Relaxed structures from a DFT study of RuCl(CO)3 adsorbed on Ru/Si-terminated CsCl-type RuSi(110)

They can include metastable forms and reference structures, such as a clean host or a free molecule. Learned potentials proposed many of the starting structures, and made any amorphous part.

A slab (C3ClO3Ru33Si32), relaxed in rev-vdW-DF2 with the first 32 atoms held:
72
Lattice="10.1525 0 0 -3.3842 9.5719 0 0 0 25" pbc="T T F"
Ru 0.846 1.196 6
Si 3.384 1.196 6
Ru 5.922 1.196 6
Si 8.46 1.196 6
Si 0 3.59 6
Ru 2.538 3.59 6
Si 5.076 3.59 6
Ru 7.614 3.59 6
Ru -0.846 5.982 6
Si 1.692 5.982 6
Ru 4.23 5.982 6
Si 6.768 5.982 6
Si -1.692 8.375 6
Ru 0.846 8.375 6
Si 3.384 8.375 6
Ru 5.922 8.375 6
Si 0 0 8.072
Ru 2.538 0 8.072
Si 5.076 0 8.072
Ru 7.614 0 8.072
Ru -0.846 2.393 8.072
Si 1.692 2.393 8.072
Ru 4.23 2.393 8.072
Si 6.768 2.393 8.072
Si -1.692 4.786 8.072
Ru 0.846 4.786 8.072
Si 3.384 4.786 8.072
Ru 5.922 4.786 8.072
Ru -2.538 7.179 8.072
Si 0 7.179 8.072
Ru 2.538 7.179 8.072
Si 5.076 7.179 8.072
Ru 0.869 1.175 10.132
Ru 5.922 1.195 10.072
Ru 2.501 3.603 10.108
Ru 7.618 3.598 10.07
Ru 4.227 5.98 10.081
Ru 5.977 8.328 10.138
Ru 0.816 8.405 10.136
Si 3.38 1.21 10.2
Si 8.452 1.198 10.17
Si -0.002 3.58 10.206
Si 5.066 3.581 10.158
Ru -0.866 6.011 10.162
Si 1.71 5.959 10.195
Si 6.746 5.956 10.186
Si -1.689 8.388 10.177
Si 3.398 8.376 10.164
Ru 4.244 2.404 12.112
Ru 9.249 2.386 12.121
Ru 5.885 4.745 12.112
Si 0.121 7.171 12.107
Ru 2.594 7.187 12.109
Ru 4.225 9.57 12.111
Si 5.109 0.069 12.211
Ru 0.861 4.743 12.207
Si 8.388 4.735 12.177
Ru 2.442 0.018 12.288
Si 10.087 0.023 12.26
Si 1.694 2.397 12.252
Si 3.372 4.788 12.296
Si 5.073 7.172 12.277
Ru 7.568 7.162 12.345
Si 6.751 2.358 12.351
C 7.45 7.056 14.268
Ru -0.483 7.627 14.261
C -1.118 9.535 14.376
Cl 0.075 5.236 14.62
C 1.091 8.138 15.183
O 1.939 0.669 15.261
O 7.029 6.892 15.348
O 2.02 8.466 15.782

A slab (C3ClO3Ru33Si32), relaxed in rev-vdW-DF2 with the first 32 atoms held:
72
Lattice="10.1525 0 0 -3.3842 9.5719 0 0 0 25" pbc="T T F"
Ru 0.846 1.196 6
Si 3.384 1.196 6
Ru 5.922 1.196 6
Si 8.46 1.196 6
Si 0 3.59 6
Ru 2.538 3.59 6
Si 5.076 3.59 6
Ru 7.614 3.59 6
Ru -0.846 5.982 6
Si 1.692 5.982 6
Ru 4.23 5.982 6
Si 6.768 5.982 6
Si -1.692 8.375 6
Ru 0.846 8.375 6
Si 3.384 8.375 6
Ru 5.922 8.375 6
Si 0 0 8.072
Ru 2.538 0 8.072
Si 5.076 0 8.072
Ru 7.614 0 8.072
Ru -0.846 2.393 8.072
Si 1.692 2.393 8.072
Ru 4.23 2.393 8.072
Si 6.768 2.393 8.072
Si -1.692 4.786 8.072
Ru 0.846 4.786 8.072
Si 3.384 4.786 8.072
Ru 5.922 4.786 8.072
Ru -2.538 7.179 8.072
Si 0 7.179 8.072
Ru 2.538 7.179 8.072
Si 5.076 7.179 8.072
Ru 0.848 1.196 10.082
Ru 5.916 1.2 10.076
Ru 2.493 3.621 10.113
Ru 7.623 3.591 10.095
Ru 4.231 5.98 10.082
Ru 5.965 8.345 10.111
Ru 0.847 8.366 10.096
Si 3.393 1.202 10.172
Si 8.452 1.191 10.168
Si -0.013 3.582 10.205
Si 5.073 3.578 10.171
Ru -0.843 5.98 10.154
Si 1.694 5.996 10.205
Si 6.76 5.96 10.186
Si -1.674 8.39 10.186
Si 3.386 8.385 10.168
Ru 2.557 0.03 12.114
Ru 7.602 0.008 12.105
Ru 9.296 2.335 12.12
Ru 4.207 2.408 12.111
Ru 5.899 4.755 12.113
Ru 2.588 7.207 12.12
Si 1.681 2.392 12.218
Ru 0.825 4.8 12.222
Si 3.38 4.795 12.218
Si 5.086 7.204 12.246
Si 6.747 9.552 12.247
Si 5.099 0.057 12.339
Si 6.721 2.351 12.339
Si 8.385 4.679 12.251
Ru 7.566 7.211 12.251
Si 0.074 7.284 12.256
Ru -0.926 6.031 14.229
C 7.475 7.264 14.266
Cl 1.051 4.641 14.622
O 6.849 7.698 15.165
C 8.18 4.906 15.393
C -0.232 7.385 15.413
O 7.55 4.255 16.1
O 0.161 8.189 16.135

A slab (C3ClO3Ru33Si32), relaxed in rev-vdW-DF2 with the first 32 atoms held:
72
Lattice="10.1525 0 0 -3.3842 9.5719 0 0 0 25" pbc="T T F"
Ru 0.846 1.196 6
Si 3.384 1.196 6
Ru 5.922 1.196 6
Si 8.46 1.196 6
Si 0 3.59 6
Ru 2.538 3.59 6
Si 5.076 3.59 6
Ru 7.614 3.59 6
Ru -0.846 5.982 6
Si 1.692 5.982 6
Ru 4.23 5.982 6
Si 6.768 5.982 6
Si -1.692 8.375 6
Ru 0.846 8.375 6
Si 3.384 8.375 6
Ru 5.922 8.375 6
Si 0 0 8.072
Ru 2.538 0 8.072
Si 5.076 0 8.072
Ru 7.614 0 8.072
Ru -0.846 2.393 8.072
Si 1.692 2.393 8.072
Ru 4.23 2.393 8.072
Si 6.768 2.393 8.072
Si -1.692 4.786 8.072
Ru 0.846 4.786 8.072
Si 3.384 4.786 8.072
Ru 5.922 4.786 8.072
Ru -2.538 7.179 8.072
Si 0 7.179 8.072
Ru 2.538 7.179 8.072
Si 5.076 7.179 8.072
Ru 0.789 1.238 10.141
Ru 5.922 1.206 10.078
Ru 2.507 3.608 10.124
Ru -0.818 5.963 10.123
Ru 4.244 5.963 10.09
Ru 0.846 8.371 10.078
Ru 5.925 8.376 10.079
Si 3.393 1.198 10.179
Si 8.448 1.173 10.186
Si 0.019 3.607 10.198
Si 5.07 3.588 10.193
Ru 7.67 3.561 10.162
Si 1.696 5.984 10.203
Si 6.759 5.995 10.171
Si -1.687 8.391 10.169
Si 3.382 8.367 10.155
Ru 2.553 0.006 12.114
Ru 4.231 2.383 12.128
Ru 5.911 4.812 12.139
Ru -2.544 7.23 12.103
Ru 2.562 7.19 12.109
Ru 4.202 9.534 12.108
Si 6.736 2.323 12.178
Ru 0.836 4.768 12.244
Si 3.403 4.792 12.239
Si 8.4 4.872 12.152
Si 0.04 7.235 12.232
Si 6.767 9.562 12.243
Si 1.722 2.357 12.263
Si 5.089 7.18 12.285
Si 1.669 9.563 12.338
Ru -0.825 2.337 12.379
C 9.37 2.064 14.29
Ru -1.42 4.362 14.395
Cl 0.986 4.679 14.711
C 7.076 3.757 15.022
O 9.482 1.532 15.323
C -1.737 5.976 15.323
O 6.135 3.349 15.56
O -1.937 6.947 15.909

A slab (C3ClO3Ru33Si32), relaxed in rev-vdW-DF2 with the first 32 atoms held:
72
Lattice="10.1525 0 0 -3.3842 9.5719 0 0 0 25" pbc="T T F"
Ru 0.846 1.196 6
Si 3.384 1.196 6
Ru 5.922 1.196 6
Si 8.46 1.196 6
Si 0 3.59 6
Ru 2.538 3.59 6
Si 5.076 3.59 6
Ru 7.614 3.59 6
Ru -0.846 5.982 6
Si 1.692 5.982 6
Ru 4.23 5.982 6
Si 6.768 5.982 6
Si -1.692 8.375 6
Ru 0.846 8.375 6
Si 3.384 8.375 6
Ru 5.922 8.375 6
Si 0 0 8.072
Ru 2.538 0 8.072
Si 5.076 0 8.072
Ru 7.614 0 8.072
Ru -0.846 2.393 8.072
Si 1.692 2.393 8.072
Ru 4.23 2.393 8.072
Si 6.768 2.393 8.072
Si -1.692 4.786 8.072
Ru 0.846 4.786 8.072
Si 3.384 4.786 8.072
Ru 5.922 4.786 8.072
Ru -2.538 7.179 8.072
Si 0 7.179 8.072
Ru 2.538 7.179 8.072
Si 5.076 7.179 8.072
Ru 0.818 1.211 10.132
Ru 2.563 3.559 10.108
Ru 7.653 3.571 10.136
Ru -0.847 5.982 10.072
Ru 4.229 5.979 10.081
Ru 0.853 8.382 10.07
Ru 5.86 8.411 10.138
Si 3.376 1.191 10.206
Ru 5.956 1.187 10.162
Si 8.472 1.203 10.178
Si 0.014 3.59 10.2
Si 5.048 3.598 10.195
Si 1.687 5.97 10.158
Si 6.764 5.996 10.164
Si 3.367 8.346 10.187
Si -1.688 8.368 10.17
Si 6.721 2.505 12.107
Ru 0.853 4.803 12.112
Ru 5.911 4.842 12.108
Ru 2.512 7.131 12.112
Ru 7.614 7.174 12.111
Ru -0.833 9.516 12.121
Ru 4.184 2.393 12.207
Si -1.638 4.84 12.211
Si 1.668 9.487 12.177
Ru -0.797 2.309 12.288
Si 1.694 2.397 12.252
Si 3.39 4.776 12.296
Si 5.071 7.174 12.278
Si -3.34 9.519 12.26
Ru 4.231 9.523 12.345
Si -0.027 7.151 12.351
Ru 7.351 2.088 14.261
C 4.173 9.379 14.269
C 9.362 2.131 14.377
Cl 4.912 1.813 14.62
C 7.305 3.745 15.177
O -0.017 2.064 15.263
O 4.163 8.925 15.348
O 7.305 4.733 15.771

A slab (C3ClO3Ru33Si32), relaxed in rev-vdW-DF2 with the first 32 atoms held:
72
Lattice="10.1525 0 0 -3.3842 9.5719 0 0 0 25" pbc="T T F"
Ru 0.846 1.196 6
Si 3.384 1.196 6
Ru 5.922 1.196 6
Si 8.46 1.196 6
Si 0 3.59 6
Ru 2.538 3.59 6
Si 5.076 3.59 6
Ru 7.614 3.59 6
Ru -0.846 5.982 6
Si 1.692 5.982 6
Ru 4.23 5.982 6
Si 6.768 5.982 6
Si -1.692 8.375 6
Ru 0.846 8.375 6
Si 3.384 8.375 6
Ru 5.922 8.375 6
Si 0 0 8.072
Ru 2.538 0 8.072
Si 5.076 0 8.072
Ru 7.614 0 8.072
Ru -0.846 2.393 8.072
Si 1.692 2.393 8.072
Ru 4.23 2.393 8.072
Si 6.768 2.393 8.072
Si -1.692 4.786 8.072
Ru 0.846 4.786 8.072
Si 3.384 4.786 8.072
Ru 5.922 4.786 8.072
Ru -2.538 7.179 8.072
Si 0 7.179 8.072
Ru 2.538 7.179 8.072
Si 5.076 7.179 8.072
Ru 0.803 1.227 10.111
Ru 5.921 1.205 10.096
Ru 2.537 3.591 10.082
Ru -0.855 5.98 10.096
Ru 4.276 5.95 10.113
Ru 0.852 8.371 10.076
Ru 5.92 8.376 10.082
Si 3.382 1.187 10.168
Si 8.442 1.182 10.186
Si 0.008 3.612 10.186
Si 5.074 3.576 10.205
Ru 7.612 3.591 10.154
Si 1.695 5.993 10.172
Si 6.781 5.989 10.205
Si -1.684 8.381 10.168
Si 3.375 8.369 10.171
Ru 4.18 2.365 12.12
Ru 0.869 4.814 12.113
Ru -2.528 7.236 12.12
Ru 2.561 7.162 12.111
Ru 4.209 9.54 12.113
Ru -0.834 9.564 12.105
Si 0.021 0.018 12.246
Si 1.681 2.367 12.247
Si 3.388 4.776 12.218
Ru 5.943 4.772 12.222
Si 5.086 7.179 12.217
Si 6.694 2.287 12.252
Ru -0.8 2.358 12.252
Si -1.616 4.892 12.255
Si 0.046 7.22 12.338
Si 1.668 9.514 12.339
Ru 7.689 3.534 14.229
C -0.719 2.291 14.266
Cl 5.721 4.935 14.622
O -0.102 1.845 15.165
C 6.978 2.177 15.398
C -1.416 4.641 15.409
O 6.573 1.369 16.109
O -0.787 5.281 16.128

A slab (C3ClO3Ru33Si32), relaxed in rev-vdW-DF2 with the first 32 atoms held:
72
Lattice="10.1525 0 0 -3.3842 9.5719 0 0 0 25" pbc="T T F"
Ru 0.846 1.196 6
Si 3.384 1.196 6
Ru 5.922 1.196 6
Si 8.46 1.196 6
Si 0 3.59 6
Ru 2.538 3.59 6
Si 5.076 3.59 6
Ru 7.614 3.59 6
Ru -0.846 5.982 6
Si 1.692 5.982 6
Ru 4.23 5.982 6
Si 6.768 5.982 6
Si -1.692 8.375 6
Ru 0.846 8.375 6
Si 3.384 8.375 6
Ru 5.922 8.375 6
Si 0 0 8.072
Ru 2.538 0 8.072
Si 5.076 0 8.072
Ru 7.614 0 8.072
Ru -0.846 2.393 8.072
Si 1.692 2.393 8.072
Ru 4.23 2.393 8.072
Si 6.768 2.393 8.072
Si -1.692 4.786 8.072
Ru 0.846 4.786 8.072
Si 3.384 4.786 8.072
Ru 5.922 4.786 8.072
Ru -2.538 7.179 8.072
Si 0 7.179 8.072
Ru 2.538 7.179 8.072
Si 5.076 7.179 8.072
Ru 0.884 1.175 10.119
Ru 5.915 1.192 10.072
Ru 2.515 3.604 10.115
Ru 7.616 3.6 10.063
Ru 4.173 6.025 10.135
Ru 5.961 8.341 10.121
Si 3.387 1.208 10.209
Si 8.461 1.206 10.157
Si 0.005 3.581 10.196
Si 5.07 3.579 10.164
Si 1.693 5.939 10.194
Ru -0.861 6.003 10.157
Si 6.742 5.959 10.198
Si -1.692 8.382 10.174
Ru 0.869 8.366 10.153
Si 3.412 8.403 10.167
Ru 7.634 0.038 12.1
Ru 4.257 2.396 12.124
Ru 9.266 2.393 12.104
Ru 5.88 4.735 12.11
Si 0.096 7.144 12.08
Si 5.106 0.061 12.198
Ru 0.871 4.745 12.21
Si 8.366 4.725 12.179
Si 5.089 7.168 12.219
Ru 2.458 0.012 12.263
Si 10.112 0.051 12.277
Si 1.696 2.382 12.265
Si 3.378 4.761 12.308
Ru 2.586 7.206 12.345
Ru 7.557 7.209 12.271
Si 6.766 2.39 12.393
C 2.675 7.282 14.247
Ru -0.612 7.522 14.186
C 7.577 7.267 14.325
C -0.846 9.474 14.378
Cl 0.007 5.23 14.666
O 2.513 0.647 15.294
O 6.891 7.183 15.283
O 2.81 7.34 15.393
